Relaxed surfaces of SrRhGe3 (P4/nmm)

Miller indices refer to the conventional cell with roughly a = 4.3 Å, c = 10.9 Å. A slab's termination, or an adsorbate's site, needn't be the most stable one. Unless it was free, the lattice is the bulk crystal's, which may come from another functional.

A (001) slab (12 Ge, 4 Rh and 4 Sr atoms), relaxed in RPBE with the first 12 atoms held:
20
Lattice="4.4745 0 0 0 4.4745 0 0 0 36.1596" pbc="T T F"
Ge 3.356 3.356 11.453
Sr 1.119 1.119 12.895
Ge 3.356 3.356 14.342
Ge 3.356 1.119 15.849
Ge 1.119 3.356 15.849
Ge 1.119 1.119 17.356
Sr 3.356 3.356 18.803
Ge 1.119 1.119 20.245
Rh 3.356 1.119 21.401
Rh 1.119 3.356 21.401
Ge 3.356 3.356 22.556
Sr 1.119 1.119 23.998
Sr 3.356 3.356 7.932
Ge 1.119 1.119 9.003
Rh 3.356 1.119 10.28
Rh 1.119 3.356 10.28
Ge 3.356 3.356 25.267
Ge 3.356 1.119 26.767
Ge 1.119 3.356 26.767
Ge 1.119 1.119 28.259

A (001) slab with H added as an adsorbate (24 Ge, 1 H, 8 Rh and 8 Sr atoms), relaxed in RPBE with the first 32 atoms held:
41
Lattice="4.4745 4.4745 0 -4.4745 4.4745 0 0 0 36.1596" pbc="T T F"
Ge 1.119 1.119 6.651
Ge 1.119 5.593 6.651
Ge -1.119 1.119 8.142
Ge -3.356 3.356 8.142
Ge 1.119 3.356 8.142
Ge -1.119 5.593 8.142
Ge -1.119 3.356 9.643
Ge 3.356 3.356 9.643
Sr 1.119 1.119 10.912
Sr 1.119 5.593 10.912
Ge -1.119 3.356 12.353
Ge 3.356 3.356 12.353
Rh -1.119 1.119 13.509
Rh -3.356 3.356 13.509
Rh 1.119 3.356 13.509
Rh -1.119 5.593 13.509
Ge 1.119 1.119 14.665
Ge 1.119 5.593 14.665
Sr -1.119 3.356 16.106
Sr 3.356 3.356 16.106
Ge 1.119 1.119 17.553
Ge 1.119 5.593 17.553
Ge -1.119 1.119 19.061
Ge -3.356 3.356 19.061
Ge 1.119 3.356 19.061
Ge -1.119 5.593 19.061
Ge -1.119 3.356 20.568
Ge 3.356 3.356 20.568
Sr 1.119 1.119 22.015
Sr 1.119 5.593 22.015
Ge -1.119 3.356 23.457
Ge 3.356 3.356 23.457
Rh -1.119 1.119 24.593
Rh -3.356 3.356 24.625
Rh 1.119 3.356 24.625
Rh -1.119 5.593 24.587
Ge -3.301 5.593 25.821
Ge 1.064 5.593 25.821
Sr -1.119 3.116 27.098
Sr 3.356 3.595 27.098
H -1.119 1.119 28.519

A (001) slab with H added as an adsorbate (24 Ge, 1 H, 8 Rh and 8 Sr atoms), relaxed in RPBE with the first 32 atoms held:
41
Lattice="4.4745 4.4745 0 -4.4745 4.4745 0 0 0 36.1596" pbc="T T F"
Ge 1.119 1.119 6.651
Ge 1.119 5.593 6.651
Ge -1.119 1.119 8.142
Ge -3.356 3.356 8.142
Ge 1.119 3.356 8.142
Ge -1.119 5.593 8.142
Ge -1.119 3.356 9.643
Ge 3.356 3.356 9.643
Sr 1.119 1.119 10.912
Sr 1.119 5.593 10.912
Ge -1.119 3.356 12.353
Ge 3.356 3.356 12.353
Rh -1.119 1.119 13.509
Rh -3.356 3.356 13.509
Rh 1.119 3.356 13.509
Rh -1.119 5.593 13.509
Ge 1.119 1.119 14.665
Ge 1.119 5.593 14.665
Sr -1.119 3.356 16.106
Sr 3.356 3.356 16.106
Ge 1.119 1.119 17.553
Ge 1.119 5.593 17.553
Ge -1.119 1.119 19.061
Ge -3.356 3.356 19.061
Ge 1.119 3.356 19.061
Ge -1.119 5.593 19.061
Ge -1.119 3.356 20.568
Ge 3.356 3.356 20.568
Sr 1.119 1.119 22.015
Sr 1.119 5.593 22.015
Ge -1.119 3.356 23.457
Ge 3.356 3.356 23.457
Rh 1.119 3.378 24.64
Rh -1.097 5.593 24.64
Rh 3.334 5.593 24.64
Rh 1.119 7.809 24.64
Ge 1.119 1.119 25.765
Ge 1.119 5.593 25.942
Sr -1.119 3.356 26.985
Sr 3.356 3.356 26.985
H 1.119 1.119 27.57

A (001) slab (12 Ge, 4 Rh and 4 Sr atoms, net moment 0.2 μB), relaxed in r2SCAN with the first 10 atoms held:
20
Lattice="4.4744 0 0 0 4.4744 0 0 0 34.7774" pbc="T T F"
Sr 1.119 1.119 12.693
Ge 3.356 3.356 14.062
Ge 3.356 1.119 15.383
Ge 1.119 3.356 15.383
Ge 1.119 1.119 16.704
Sr 3.356 3.356 18.073
Ge 1.119 1.119 19.48
Rh 3.356 1.119 20.57
Rh 1.119 3.356 20.57
Ge 3.356 3.356 21.659
Sr 3.356 3.356 7.903
Ge 1.119 1.119 8.964
Rh 3.356 1.119 10.187
Rh 1.119 3.356 10.187
Ge 3.356 3.356 11.278
Sr 1.119 1.119 23.098
Ge 3.356 3.356 24.287
Ge 3.356 1.119 25.706
Ge 1.119 3.356 25.706
Ge 1.119 1.119 27.1

A (001) slab (24 Ge, 8 Rh and 8 Sr atoms, net moment 0.6 μB), relaxed in r2SCAN with the first 22 atoms held:
40
Lattice="6.3277 0 0 0 6.3277 0 0 0 36.1467" pbc="T T F"
Ge 4.746 0 12.655
Ge 1.582 3.164 12.655
Sr 1.582 0 14.062
Sr 4.746 3.164 14.062
Ge 4.746 0 15.432
Ge 1.582 3.164 15.432
Ge 0 1.582 16.753
Ge 3.164 1.582 16.753
Ge 0 4.746 16.753
Ge 3.164 4.746 16.753
Ge 1.582 0 18.073
Ge 4.746 3.164 18.073
Sr 4.746 0 19.443
Sr 1.582 3.164 19.443
Ge 1.582 0 20.85
Ge 4.746 3.164 20.85
Rh 0 1.582 21.939
Rh 3.164 1.582 21.939
Rh 0 4.746 21.939
Rh 3.164 4.746 21.939
Ge 4.746 0 23.029
Ge 1.582 3.164 23.029
Ge 1.582 0 8.064
Sr 4.746 0 9.036
Sr 1.582 3.164 9.036
Ge 1.582 0 10.459
Ge 4.746 3.164 10.475
Rh 3.178 1.596 11.611
Rh 6.314 1.596 11.611
Rh 3.178 4.732 11.611
Rh 6.314 4.732 11.611
Sr 1.582 0 24.486
Sr 4.746 3.164 24.496
Ge 4.746 0 25.637
Ge 1.582 3.164 25.637
Ge 0.026 1.556 27.142
Ge 3.138 1.556 27.142
Ge 0.026 4.771 27.142
Ge 3.138 4.771 27.142
Ge 4.746 3.164 28.5

A (103) slab (48 Ge, 16 Rh and 16 Sr atoms), relaxed in r2SCAN with the first 40 atoms held:
80
Lattice="4.4744 0 0 0 33.9286 0 0 0 24.976" pbc="T T F"
Rh 3.356 5.458 10.436
Ge 1.119 13.94 10.436
Rh 3.356 22.422 10.436
Ge 1.119 30.904 10.436
Ge 1.119 11.362 10.759
Ge 1.119 28.327 10.759
Ge 3.356 3.022 10.942
Ge 3.356 19.986 10.942
Sr 3.356 8.755 11.043
Sr 3.356 25.719 11.043
Sr 1.119 0.391 11.197
Sr 1.119 17.355 11.197
Ge 1.119 6.124 11.298
Ge 1.119 23.089 11.298
Ge 3.356 14.748 11.481
Ge 3.356 31.712 11.481
Rh 1.119 3.688 11.804
Ge 3.356 12.17 11.804
Rh 1.119 20.652 11.804
Ge 3.356 29.134 11.804
Rh 3.356 1.918 13.172
Ge 1.119 10.4 13.172
Rh 3.356 18.882 13.172
Ge 1.119 27.364 13.172
Ge 1.119 7.822 13.495
Ge 1.119 24.786 13.495
Ge 3.356 16.446 13.678
Ge 3.356 33.41 13.678
Sr 3.356 5.214 13.779
Sr 3.356 22.179 13.779
Sr 1.119 13.815 13.933
Sr 1.119 30.779 13.933
Ge 1.119 2.584 14.034
Ge 1.119 19.548 14.034
Ge 3.356 11.207 14.217
Ge 3.356 28.172 14.217
Rh 1.119 0.147 14.54
Ge 3.356 8.63 14.54
Rh 1.119 17.112 14.54
Ge 3.356 25.594 14.54
Ge 1.119 0.587 7.532
Ge 1.119 17.551 7.532
Ge 1.119 14.961 7.967
Ge 1.119 31.925 7.967
Rh 3.356 8.89 8.173
Rh 3.356 25.854 8.173
Ge 3.356 6.512 8.255
Ge 3.356 23.476 8.255
Ge 1.119 9.63 8.437
Sr 3.356 12.299 8.417
Ge 1.119 26.594 8.437
Sr 3.356 29.264 8.417
Sr 1.119 3.891 8.488
Sr 1.119 20.855 8.488
Ge 3.356 1.52 8.627
Ge 3.356 18.485 8.627
Ge 3.356 15.935 8.988
Ge 3.356 32.899 8.988
Rh 1.119 7.166 9.106
Rh 1.119 24.131 9.106
Rh 3.356 15.404 15.87
Rh 3.356 32.368 15.87
Ge 1.119 6.635 15.988
Ge 1.119 23.599 15.988
Ge 1.119 4.085 16.349
Ge 1.119 21.049 16.349
Sr 3.356 1.715 16.488
Ge 3.356 12.94 16.539
Sr 3.356 18.679 16.488
Ge 3.356 29.904 16.539
Sr 1.119 10.271 16.559
Sr 1.119 27.235 16.559
Ge 1.119 16.058 16.721
Ge 1.119 33.022 16.721
Rh 1.119 13.68 16.803
Rh 1.119 30.644 16.803
Ge 3.356 7.609 17.009
Ge 3.356 24.573 17.009
Ge 3.356 5.018 17.444
Ge 3.356 21.983 17.444

A (104) slab (60 Ge, 20 Rh and 20 Sr atoms, net moment 0.1 μB), relaxed in r2SCAN with the first 50 atoms held:
100
Lattice="4.4744 0 0 0 41.3729 0 0 0 28.8831" pbc="T T F"
Ge 3.356 1.633 12.187
Ge 3.356 4.231 12.208
Rh 3.356 11.976 12.187
Ge 3.356 22.32 12.187
Ge 3.356 24.917 12.208
Rh 3.356 32.663 12.187
Sr 1.119 6.853 12.271
Sr 1.119 27.54 12.271
Ge 3.356 9.494 12.367
Ge 3.356 30.181 12.367
Ge 1.119 12.523 13.13
Ge 1.119 33.209 13.13
Sr 3.356 15.164 13.226
Sr 3.356 35.85 13.226
Rh 1.119 10.041 13.309
Ge 1.119 17.786 13.288
Ge 1.119 20.384 13.309
Rh 1.119 30.727 13.309
Ge 1.119 38.473 13.288
Ge 1.119 41.07 13.309
Rh 3.356 8.105 14.431
Ge 3.356 18.448 14.431
Rh 3.356 28.792 14.431
Ge 3.356 39.135 14.431
Ge 3.356 0.36 14.452
Sr 1.119 2.982 14.515
Ge 3.356 21.046 14.452
Sr 1.119 23.669 14.515
Ge 3.356 5.623 14.61
Ge 3.356 26.31 14.61
Ge 1.119 8.651 15.374
Ge 1.119 29.338 15.374
Sr 3.356 11.293 15.469
Ge 1.119 13.915 15.532
Sr 3.356 31.979 15.469
Ge 1.119 34.601 15.532
Rh 1.119 6.17 15.553
Ge 1.119 16.513 15.553
Rh 1.119 26.856 15.553
Ge 1.119 37.199 15.553
Rh 3.356 4.234 16.675
Ge 3.356 14.577 16.675
Ge 3.356 17.175 16.696
Rh 3.356 24.92 16.675
Ge 3.356 35.264 16.675
Ge 3.356 37.862 16.696
Sr 1.119 19.797 16.759
Sr 1.119 40.484 16.759
Ge 3.356 1.752 16.854
Ge 3.356 22.439 16.854
Sr 1.119 35.35 8.005
Ge 3.356 37.798 8.047
Rh 3.356 40.167 8.295
Ge 1.119 7.688 8.631
Ge 1.119 5.078 8.684
Ge 1.119 40.888 8.653
Sr 3.356 2.225 8.901
Rh 1.119 38.328 9.02
Ge 3.356 5.793 9.889
Ge 3.356 8.353 9.918
Sr 1.119 10.71 10.035
Ge 3.356 33.861 9.958
Rh 3.356 36.406 10.066
Ge 3.356 13.314 10.169
Sr 1.119 31.48 10.203
Rh 3.356 15.682 10.39
Ge 1.119 16.384 10.756
Ge 1.119 24.322 10.913
Ge 1.119 3.748 10.954
Ge 1.119 21.658 10.975
Rh 1.119 34.508 11.031
Ge 1.119 36.954 11.032
Ge 1.119 1.011 11.06
Rh 1.119 13.857 11.102
Sr 3.356 18.987 11.083
Sr 3.356 39.661 11.11
Rh 1.119 23.109 17.338
Ge 1.119 4.849 17.634
Ge 1.119 25.482 17.565
Rh 1.119 2.328 17.746
Ge 1.119 9.878 17.682
Sr 3.356 28.12 17.699
Sr 3.356 7.413 17.774
Ge 1.119 12.519 17.789
Ge 1.119 30.48 17.83
Ge 1.119 33.04 17.818
Rh 3.356 0.425 18.865
Ge 3.356 10.594 18.891
Sr 1.119 36.574 18.876
Ge 3.356 13.249 18.988
Ge 3.356 33.814 18.961
Ge 3.356 31.2 19.085
Ge 3.356 39.256 19.213
Rh 1.119 39.971 19.569
Ge 1.119 0.972 19.776
Sr 3.356 3.574 19.942
Ge 1.119 5.901 20.041
Ge 1.119 8.477 20.067
Ge 3.356 6.698 21.21
Ge 3.356 9.314 21.189
